Relaxed surfaces of NiTiF8 (Pnma)

Miller indices refer to the conventional cell with roughly a = 12.8 Å, b = 6.2 Å, c = 5.7 Å. A slab's termination, or an adsorbate's site, needn't be the most stable one. Unless it was free, the lattice is the bulk crystal's, which may come from another functional.

A (210) slab (96 F, 12 Ni and 12 Ti atoms), relaxed in r2SCAN+rVV10 with the first 44 atoms held:
120
Lattice="5.7668 0 0 0 17.8035 0 0 0 27.9241" pbc="T T F"
Ti 1.688 0.005 11.675
Ti 1.196 8.907 11.675
Ti 4.079 4.329 11.799
Ti 4.571 13.23 11.799
F 2.817 0.969 12.557
F 5.683 5.36 12.63
F 0.066 9.871 12.557
F 2.967 14.261 12.63
F 0.084 0.809 12.728
F 2.8 9.71 12.728
F 2.95 5.185 12.786
F 5.7 14.086 12.786
F 1.257 7.526 13.021
F 1.626 16.427 13.021
F 1.225 2.978 13.115
F 4.503 2.991 13.102
F 4.486 7.468 13.077
F 1.658 11.88 13.115
F 4.147 11.893 13.102
F 4.164 16.369 13.077
Ni 5.689 6.597 13.925
Ni 2.961 15.499 13.925
Ni 0.078 2.07 13.999
Ni 2.806 10.972 13.999
F 1.28 1.2 14.847
F 1.264 5.676 14.822
F 4.541 5.689 14.809
F 1.603 10.101 14.847
F 1.62 14.578 14.822
F 4.109 14.591 14.809
F 4.51 1.142 14.904
F 4.14 10.043 14.904
F 2.817 3.483 15.138
F 0.066 12.384 15.138
F 5.683 7.859 15.196
F 2.967 16.76 15.196
F 0.084 3.308 15.294
F 2.8 12.209 15.294
F 2.95 7.699 15.367
F 5.7 16.6 15.367
Ti 1.688 4.339 16.125
Ti 1.196 13.24 16.125
Ti 4.079 8.662 16.249
Ti 4.571 17.564 16.249
F 4.094 1.282 7.091
F 4.556 10.184 7.091
F 1.009 0.616 7.839
F 1.874 9.518 7.839
F 3.316 5.66 7.93
F 5.334 14.562 7.93
F 0.028 6.297 7.989
F 2.855 15.199 7.989
F 1.104 7.215 8.168
F 1.779 16.116 8.168
Ti 5.16 1.033 8.429
Ti 3.49 9.934 8.429
F 0.062 2.929 8.545
F 2.821 11.831 8.545
F 2.557 2.941 8.65
F 3.769 8.028 8.637
F 0.326 11.843 8.65
F 4.881 16.93 8.637
Ni 2.809 6.54 9.299
Ni 0.075 15.442 9.299
F 1.667 5.151 9.737
F 1.216 14.053 9.737
Ni 1.344 3.272 9.799
Ni 1.54 12.174 9.799
F 4.395 1.281 10.006
F 4.255 10.183 10.006
F 1.211 1.295 10.365
F 4.122 5.599 10.437
F 1.672 10.197 10.365
F 4.528 14.501 10.437
F 0.008 8.081 10.693
F 2.875 16.983 10.693
F 2.462 7.615 10.758
F 0.421 16.517 10.758
F 5.676 3.593 10.924
F 2.974 12.495 10.924
F 2.756 3.275 11.074
F 0.127 12.177 11.074
F 3.011 5.392 16.85
F 5.639 14.294 16.85
F 0.091 5.074 17
F 2.792 13.976 17
F 5.758 0.586 17.231
F 3.305 1.052 17.166
F 2.892 9.488 17.231
F 5.346 9.954 17.166
F 1.645 3.068 17.487
F 1.239 11.97 17.487
F 4.556 7.372 17.559
F 4.094 16.274 17.559
F 1.372 7.386 17.918
F 1.512 16.288 17.918
Ni 4.423 5.395 18.125
Ni 4.227 14.297 18.125
F 4.1 3.517 18.187
F 4.551 12.418 18.187
Ni 2.958 2.127 18.625
Ni 5.692 11.029 18.625
F 1.998 0.639 19.287
F 3.21 5.726 19.275
F 0.885 9.541 19.287
F 5.441 14.628 19.275
F 5.705 5.738 19.379
F 2.945 14.64 19.379
Ti 0.606 7.635 19.496
Ti 2.277 16.537 19.496
F 4.662 1.453 19.756
F 3.988 10.354 19.756
F 5.738 2.37 19.935
F 2.912 11.272 19.935
F 2.45 3.007 19.994
F 0.433 11.909 19.994
F 4.758 8.051 20.085
F 3.892 16.953 20.085
F 1.673 7.385 20.833
F 1.21 16.287 20.833

A (010) slab (64 F, 8 Ni and 8 Ti atoms), relaxed in r2SCAN+rVV10:
80
Lattice="5.7668 0 0 0 12.7537 0 0 0 27.5983" pbc="T T F"
F 3.174 4.688 7.421
F 5.477 11.064 7.421
F 3.808 1.52 7.624
F 4.842 7.897 7.624
F 1.702 5.941 8.93
F 1.181 12.318 8.93
F 1.7 3.476 8.958
F 1.184 9.853 8.958
Ni 2.876 4.709 9.098
Ni 0.007 11.086 9.098
Ti 4.096 1.511 9.32
F 4.163 6.041 9.302
Ti 4.554 7.888 9.32
F 4.487 12.418 9.302
F 4.213 3.408 9.362
F 4.438 9.785 9.362
F 2.64 1.362 10.211
F 0.244 7.739 10.211
F 5.743 1.652 10.409
F 2.907 8.029 10.409
F 0.055 4.966 10.931
F 2.828 11.343 10.931
F 2.693 4.701 10.965
F 0.19 11.078 10.965
F 4.52 0.399 12.144
F 4.13 6.776 12.144
Ni 5.698 1.643 12.224
F 4.479 2.844 12.16
F 1.253 2.928 12.248
Ti 1.197 4.871 12.218
Ni 2.952 8.02 12.224
F 4.171 9.221 12.16
F 1.631 9.305 12.248
Ti 1.687 11.248 12.218
F 1.272 0.372 12.276
F 1.612 6.749 12.276
F 2.78 4.72 13.603
F 0.086 4.922 13.555
F 0.104 11.097 13.603
F 2.797 11.299 13.555
F 2.969 1.455 14.043
F 5.663 1.657 13.996
F 5.681 7.831 14.043
F 2.987 8.034 13.996
F 4.155 6.005 15.323
F 4.495 12.382 15.323
Ti 4.08 1.506 15.38
F 4.136 3.449 15.351
F 1.595 3.532 15.438
Ni 2.815 4.734 15.374
Ti 4.57 7.883 15.38
F 4.514 9.826 15.351
F 1.288 9.909 15.438
Ni 0.068 11.111 15.374
F 1.637 5.978 15.454
F 1.247 12.354 15.454
F 5.576 1.676 16.633
F 3.074 8.053 16.633
F 2.939 1.411 16.668
F 5.711 7.788 16.668
F 2.86 4.725 17.19
F 0.023 11.102 17.19
F 5.523 5.015 17.387
F 3.127 11.392 17.387
F 1.329 2.969 18.237
F 1.554 9.346 18.237
F 1.279 0.336 18.296
Ti 1.212 4.866 18.279
F 1.604 6.713 18.296
Ti 1.671 11.243 18.279
Ni 5.76 1.668 18.5
Ni 2.891 8.045 18.5
F 4.583 2.901 18.641
F 4.067 9.278 18.641
F 4.585 0.436 18.668
F 4.065 6.813 18.668
F 0.925 4.856 19.975
F 1.958 11.233 19.975
F 0.29 1.689 20.177
F 2.593 8.066 20.177

A (211) slab (128 F, 16 Ni and 16 Ti atoms), relaxed in r2SCAN+rVV10 with the first 60 atoms held:
160
Lattice="8.4754 0 0 -0.6278 15.3002 0 0 0 28.9728" pbc="T T F"
F 1.417 4.945 11.799
Ti 7.837 4.657 11.946
F 3.727 8.474 11.992
F 1.565 12.484 11.967
F 8.299 1.022 12.117
F 1.638 9.755 12.383
F 7.816 13.68 12.477
Ni 5.115 0.409 12.648
F 5.896 1.93 12.647
F 3.641 5.881 12.703
F 3.579 14.089 12.748
F 1.952 2.739 12.803
Ni 2.733 4.26 12.802
F 7.879 6.289 12.973
F 5.582 10.214 13.067
F 8.025 3.647 13.334
Ti 0.011 0.012 13.504
F 5.654 7.486 13.483
F 3.492 11.495 13.458
F 1.734 0.042 13.596
F 7.985 11.057 13.697
F 5.803 15.025 13.651
F 4.041 3.598 13.831
Ti 3.599 7.463 13.805
F 1.875 7.559 13.797
F 4.202 0.938 14.178
F 1.915 4.786 14.208
F 7.884 8.444 14.395
F 5.619 12.305 14.405
Ni 6.971 6.829 14.505
Ni 4.801 10.806 14.468
F 6.152 5.329 14.568
F 3.888 9.191 14.577
F 8.197 1.397 14.795
F 1.381 12.849 14.765
F 7.73 14.036 15.142
F 1.421 10.076 15.176
Ti -0.303 10.172 15.168
F 5.968 2.61 15.322
F 3.787 6.578 15.276
F 2.189 2.293 15.377
Ti 3.913 2.323 15.468
F -0.196 6.14 15.515
F 6.117 10.149 15.49
F 3.747 13.988 15.639
F 6.19 7.421 15.906
F 3.893 11.346 16
F 8.193 3.546 16.225
Ni 0.563 13.375 16.171
F 1.344 14.896 16.17
F 6.504 0.404 16.326
Ni 7.285 1.925 16.325
F -0.345 11.754 16.27
F 3.955 3.954 16.496
F 1.658 7.879 16.59
F 4.101 1.313 16.856
F 1.73 5.151 17.006
F 8.044 9.161 16.981
Ti 3.934 12.978 17.027
F 1.879 12.69 17.174
F 6.144 3.455 6.595
F 4.4 8.841 6.95
F 7.53 14.399 7.192
F 6.264 7.128 7.522
F 2.456 11.014 7.67
F 6.244 1.013 7.806
F -0.012 5.841 7.936
F 3.716 11.533 7.977
F 1.182 1.198 8.143
F 3.757 6.477 8.137
Ni 6.037 3.04 8.238
F 7.887 2.966 8.236
F 4.186 3.208 8.274
Ti 4.69 7.922 8.39
F 7.618 10.952 8.494
F 5.193 13.815 8.483
Ti 6.551 14.879 8.516
F 6.263 4.807 8.795
Ni 7.182 6.405 8.918
F 3.78 0.795 9.043
F 8.058 8.148 9.046
F 1.988 3.342 9.076
F 5.817 9.412 9.196
Ni 0.6 2.229 9.383
F 3.305 8.644 9.468
F 1.017 12.541 9.511
F 7.844 0.932 9.745
Ti 7.624 9.801 9.837
Ti 3.605 2.299 9.881
F 5.732 7.018 9.869
F 7.317 13.685 9.898
F 5.57 2.488 9.982
F 1.15 9.877 9.953
F 3.347 13.397 10.199
F 8.067 5.884 10.401
F 1.879 1.617 10.545
F 8.282 3.27 10.688
F 0.977 14.594 10.829
F 3.369 10.766 10.862
Ni 0.213 13.065 10.922
F 1.578 7.687 11.048
Ni 2.423 9.171 10.995
F 7.831 11.437 11.01
F 3.59 3.731 11.219
F 5.303 15.169 11.229
F 7.137 9.114 11.394
F 3.851 1.126 11.611
F 5.324 12.395 11.578
F 6.119 4.636 11.713
Ti 3.596 12.512 11.652
Ti 8.175 5.123 17.321
F 5.652 12.998 17.26
F 0.073 1.208 17.362
F 6.447 5.24 17.394
F 4.634 8.521 17.578
F 6.469 2.466 17.744
F -0.294 13.904 17.754
F 1.718 9.948 17.925
F 3.94 6.198 17.963
Ni 0.873 8.463 17.978
F 2.319 3.041 18.143
Ni 3.083 4.57 18.05
F -0.073 6.869 18.111
F 3.489 14.365 18.285
F 2.045 0.718 18.428
F 3.705 11.751 18.572
F -0.051 4.238 18.774
F 2.146 7.758 19.019
F 6.202 15.147 18.991
Ti 0.319 0.036 19.092
F 4.454 3.95 19.075
Ti 4.147 7.834 19.136
F 6.04 10.616 19.103
F 4.555 1.402 19.228
F 2.279 5.094 19.462
F -0.009 8.991 19.505
Ni 3.324 0.105 19.59
F 5.954 8.223 19.777
F 0.144 1.54 19.93
F 3.713 9.487 19.927
F 1.308 14.292 19.897
Ni 4.589 11.23 20.055
F 5.509 12.828 20.178
Ti 5.221 2.756 20.457
F 6.579 3.82 20.49
F 4.153 6.683 20.479
Ti 7.082 9.712 20.583
F 7.586 14.427 20.699
Ni 5.734 14.594 20.734
F 3.884 14.669 20.737
F 2.742 1.136 20.83
F 8.014 11.158 20.836
F 8.055 6.102 20.996
F 3.308 11.794 21.037
F 6.155 1.322 21.167
F 0.84 6.62 21.303
F 5.507 10.507 21.451
F 4.241 3.236 21.781
F 7.371 8.793 22.023
F 5.627 14.18 22.378

A (011) slab (96 F, 12 Ni and 12 Ti atoms), relaxed in r2SCAN+rVV10:
120
Lattice="8.4754 0 0 0 12.7537 0 0 0 27.1419" pbc="T T F"
F 1.433 6.838 7.275
F 1.509 9.255 7.336
F 5.747 9.875 7.336
F 5.671 12.293 7.275
F 3.908 7.77 7.529
F 8.146 11.36 7.529
F 4.293 1.795 7.614
F 0.055 4.581 7.614
Ni 0.842 8.029 8.316
Ni 5.08 11.102 8.316
F 6.008 7.849 9.12
F 1.77 11.281 9.12
F 2.108 1.42 9.162
F 6.345 4.957 9.162
F 8.336 6.787 9.157
Ti 4.293 7.86 9.213
F 8.381 9.327 9.24
F 4.143 9.804 9.24
Ti 0.055 11.27 9.213
F 4.098 12.343 9.157
Ti 3.835 1.59 9.326
F 6.008 1.573 9.289
F 1.77 4.804 9.289
Ti 8.073 4.787 9.326
F 8.208 0.331 9.537
F 8.137 2.862 9.509
F 3.899 3.515 9.509
F 3.97 6.046 9.537
F 2.112 8.007 9.49
F 6.35 11.123 9.49
Ni 7.256 1.619 10.524
Ni 3.018 4.758 10.524
F 4.057 1.393 11.076
F 8.295 4.984 11.076
F 4.08 8.067 11.22
F 8.318 11.063 11.22
F 6.505 0.34 11.382
F 6.416 2.842 11.365
F 2.178 3.535 11.365
F 2.267 6.037 11.382
F 6.217 9.234 11.547
F 1.98 9.897 11.547
F 6.158 6.763 11.576
F 1.92 12.368 11.576
F 0.094 7.826 11.656
F 4.332 11.305 11.656
F 0.111 1.675 11.754
F 4.348 4.702 11.754
Ni 5.405 8.027 12.452
Ni 1.167 11.103 12.452
F 2.051 7.817 13.393
Ti 0.326 7.87 13.37
F 4.515 9.325 13.427
F 0.277 9.806 13.427
Ti 4.564 11.261 13.37
F 6.288 11.314 13.393
F 2.064 1.649 13.5
F 6.302 4.728 13.5
F 4.507 6.755 13.456
F 0.269 12.376 13.456
F 6.725 8.026 13.642
F 2.488 11.105 13.642
F 4.282 0.378 13.686
F 6.739 1.44 13.749
F 4.274 2.948 13.715
F 0.037 3.429 13.715
F 2.501 4.937 13.749
F 0.045 5.999 13.686
Ti 8.463 1.493 13.772
Ti 4.225 4.884 13.772
Ni 3.384 1.65 14.69
Ni 7.622 4.727 14.69
F 0.203 8.052 15.388
F 4.441 11.079 15.388
F 0.22 1.449 15.486
F 4.457 4.928 15.486
F 2.632 0.386 15.566
F 2.572 2.857 15.595
F 6.81 3.52 15.595
F 6.869 5.991 15.566
F 2.285 6.717 15.759
F 2.374 9.218 15.777
F 6.612 9.912 15.777
F 6.522 12.413 15.759
F 4.709 1.69 15.922
F 0.471 4.687 15.922
F 4.733 7.77 16.066
F 0.495 11.36 16.066
Ni 1.533 7.996 16.618
Ni 5.771 11.135 16.618
F 0.581 6.708 17.605
F 0.652 9.239 17.633
F 4.89 9.892 17.633
F 4.819 12.423 17.605
F 6.677 1.63 17.652
F 2.44 4.746 17.652
Ti 4.954 7.967 17.816
Ti 0.716 11.163 17.816
Ti 4.496 1.483 17.929
F 0.409 2.95 17.902
F 4.646 3.427 17.902
Ti 0.259 4.894 17.929
F 2.781 7.95 17.853
F 7.019 11.181 17.853
F 0.453 0.41 17.985
F 2.782 1.472 18.021
F 7.019 4.904 18.021
F 4.691 5.966 17.985
F 6.682 7.797 17.98
F 2.444 11.334 17.98
Ni 7.947 1.652 18.826
Ni 3.709 4.725 18.826
F 4.497 8.172 19.528
F 0.259 10.958 19.528
F 4.881 1.393 19.613
F 0.644 4.984 19.613
F 7.28 2.878 19.806
F 3.043 3.498 19.806
F 7.356 0.461 19.867
F 3.118 5.916 19.867

A (100) slab (32 F, 4 Ni and 4 Ti atoms), relaxed in r2SCAN+rVV10:
40
Lattice="5.7668 0 0 0 6.211 0 0 0 27.9435" pbc="T T F"
F 4.353 4.658 7.389
F 4.666 1.553 7.859
Ti 4.059 4.658 9.11
Ni 5.648 1.553 9.236
F 2.929 3.33 9.228
F 5.725 3.31 9.172
F 2.929 5.986 9.228
F 5.725 6.007 9.172
F 4.47 1.553 10.444
F 1.234 1.553 10.456
F 4.488 4.658 11.076
F 1.209 4.658 11.156
F 2.765 0.253 12.234
F 2.765 2.852 12.234
F 0.029 0.24 12.417
Ti 1.636 1.553 12.363
F 0.029 2.865 12.417
Ni 0.017 4.658 12.378
F 1.193 4.658 13.632
F 4.43 4.658 13.676
F 1.546 1.553 14.267
F 4.077 1.553 14.312
F 2.913 3.346 15.527
F 2.913 5.971 15.527
Ni 2.901 1.553 15.566
Ti 4.52 4.658 15.58
F 5.648 3.359 15.71
F 5.648 5.958 15.71
F 4.093 1.553 16.788
F 1.605 1.553 16.868
F 1.587 4.658 17.5
F 4.118 4.658 17.487
F 0.046 0.225 18.715
F 0.046 2.881 18.715
Ni 2.765 4.658 18.708
F 2.841 0.205 18.771
Ti 1.176 1.553 18.833
F 2.841 2.901 18.771
F 1.782 4.658 20.084
F 1.469 1.553 20.555

A (010) slab (96 F, 12 Ni and 12 Ti atoms), relaxed in r2SCAN+rVV10 with the first 48 atoms held:
120
Lattice="5.7668 0 0 0 12.7537 0 0 0 33.8093" pbc="T T F"
F 2.8 4.713 13.561
F 0.066 4.947 13.551
F 0.084 11.09 13.561
F 2.817 11.323 13.551
F 2.95 1.43 14.048
F 5.683 1.664 14.037
F 5.7 7.807 14.048
F 2.967 8.041 14.037
Ti 4.079 1.505 15.352
F 4.14 3.433 15.352
F 1.603 3.514 15.352
Ni 2.806 4.73 15.352
F 1.658 5.997 15.352
F 4.147 6.015 15.352
Ti 4.571 7.882 15.352
F 4.51 9.81 15.352
F 1.28 9.891 15.352
Ni 0.078 11.106 15.352
F 1.225 12.374 15.352
F 4.503 12.392 15.352
F 2.95 1.43 16.656
F 5.683 1.664 16.667
F 5.7 7.807 16.656
F 2.967 8.041 16.667
F 2.8 4.713 17.143
F 0.084 11.09 17.143
F 0.066 4.947 17.153
F 2.817 11.323 17.153
F 1.264 0.361 18.457
F 4.541 0.38 18.457
Ni 5.689 1.647 18.457
F 1.257 2.944 18.457
F 4.486 2.863 18.457
Ti 1.196 4.871 18.457
F 1.62 6.738 18.457
F 4.109 6.757 18.457
Ni 2.961 8.024 18.457
F 4.164 9.239 18.457
F 1.626 9.32 18.457
Ti 1.688 11.248 18.457
F 2.8 4.713 19.772
F 0.066 4.947 19.762
F 0.084 11.09 19.772
F 2.817 11.323 19.762
F 5.683 1.664 20.248
F 2.967 8.041 20.248
F 2.95 1.43 20.259
F 5.7 7.807 20.259
F 3.206 4.723 7.429
F 5.444 11.1 7.429
F 3.788 1.537 7.649
F 4.863 7.914 7.649
F 1.72 3.496 8.942
F 1.717 5.966 8.929
F 1.164 9.873 8.942
F 1.167 12.343 8.929
Ni 2.89 4.733 9.103
Ni 5.76 11.11 9.103
Ti 4.086 1.535 9.342
F 4.172 6.067 9.331
Ti 4.564 7.912 9.342
F 4.479 12.444 9.331
F 4.225 3.429 9.376
F 4.425 9.806 9.376
F 2.636 1.391 10.242
F 0.248 7.768 10.242
F 5.738 1.669 10.444
F 2.912 8.046 10.444
F 0.075 4.966 10.933
F 2.808 11.343 10.933
F 2.692 4.714 10.963
F 0.191 11.091 10.963
F 4.526 0.41 12.182
F 4.483 2.853 12.205
Ti 1.204 4.879 12.235
F 4.124 6.787 12.182
F 4.167 9.23 12.205
Ti 1.68 11.256 12.235
F 1.276 0.385 12.288
Ni 5.705 1.653 12.254
F 1.257 2.935 12.273
F 1.608 6.762 12.288
Ni 2.945 8.03 12.254
F 1.627 9.311 12.273
F 4.14 3.442 21.537
F 4.159 5.992 21.521
F 4.51 9.819 21.537
F 4.491 12.369 21.521
Ti 4.087 1.497 21.574
F 1.599 3.524 21.604
Ni 2.822 4.723 21.555
F 1.642 5.967 21.627
Ti 4.563 7.874 21.574
F 1.284 9.9 21.604
Ni 0.062 11.1 21.555
F 1.241 12.344 21.627
F 5.575 1.663 22.847
F 3.075 8.04 22.847
F 2.958 1.411 22.877
F 5.692 7.788 22.877
F 2.854 4.707 23.365
F 0.029 11.084 23.365
F 5.519 4.986 23.567
F 3.131 11.363 23.567
F 1.342 2.948 24.434
F 1.542 9.325 24.434
F 1.288 0.31 24.478
Ti 1.203 4.842 24.467
F 1.595 6.687 24.478
Ti 1.68 11.219 24.467
Ni 0.006 1.643 24.706
Ni 2.877 8.02 24.706
F 4.6 0.411 24.88
F 4.603 2.881 24.867
F 4.05 6.788 24.88
F 4.047 9.257 24.867
F 0.904 4.839 26.16
F 1.979 11.216 26.16
F 0.323 1.654 26.38
F 2.56 8.031 26.38
